Relaxed crystal structures

LaAgHg5 (P4/mmm), relaxed in r2SCAN:
{"group": "P4/mmm", "cell": {"a": 4.901, "c": 7.466}, "sites": [["La", "1a", 0, 0, 0], ["Ag", "1b", 0, 0, 0.5], ["Hg", "1c", 0.5, 0.5, 0], ["Hg", "4i", 0, 0.5, 0.2955]]}

LiAg2Ge (Fm-3m), relaxed in r2SCAN:
{"group": "Fm-3m", "cell": {"a": 6.365}, "sites": [["Li", "4a", 0, 0, 0], ["Ag", "8c", 0.25, 0.25, 0.25], ["Ge", "4b", 0.5, 0.5, 0.5]]}

Ag2ZnGa (Fm-3m), relaxed in r2SCAN:
{"group": "Fm-3m", "cell": {"a": 6.365}, "sites": [["Zn", "4a", 0, 0, 0], ["Ag", "8c", 0.25, 0.25, 0.25], ["Ga", "4b", 0.5, 0.5, 0.5]]}

BaAg2Sn2 (I4/mmm), relaxed in r2SCAN:
{"group": "I4/mmm", "cell": {"a": 4.852, "c": 11.506}, "sites": [["Ba", "2a", 0, 0, 0], ["Ag", "4d", 0, 0.5, 0.25], ["Sn", "4e", 0, 0, 0.374]]}

SrAg2Sn2 (I4/mmm), relaxed in r2SCAN:
{"group": "I4/mmm", "cell": {"a": 4.698, "c": 11.626}, "sites": [["Sr", "2a", 0, 0, 0], ["Ag", "4d", 0, 0.5, 0.25], ["Sn", "4e", 0, 0, 0.3787]]}

YAg2In (Fm-3m), relaxed in r2SCAN:
{"group": "Fm-3m", "cell": {"a": 6.951}, "sites": [["Y", "4a", 0, 0, 0], ["Ag", "8c", 0.25, 0.25, 0.25], ["In", "4b", 0.5, 0.5, 0.5]]}
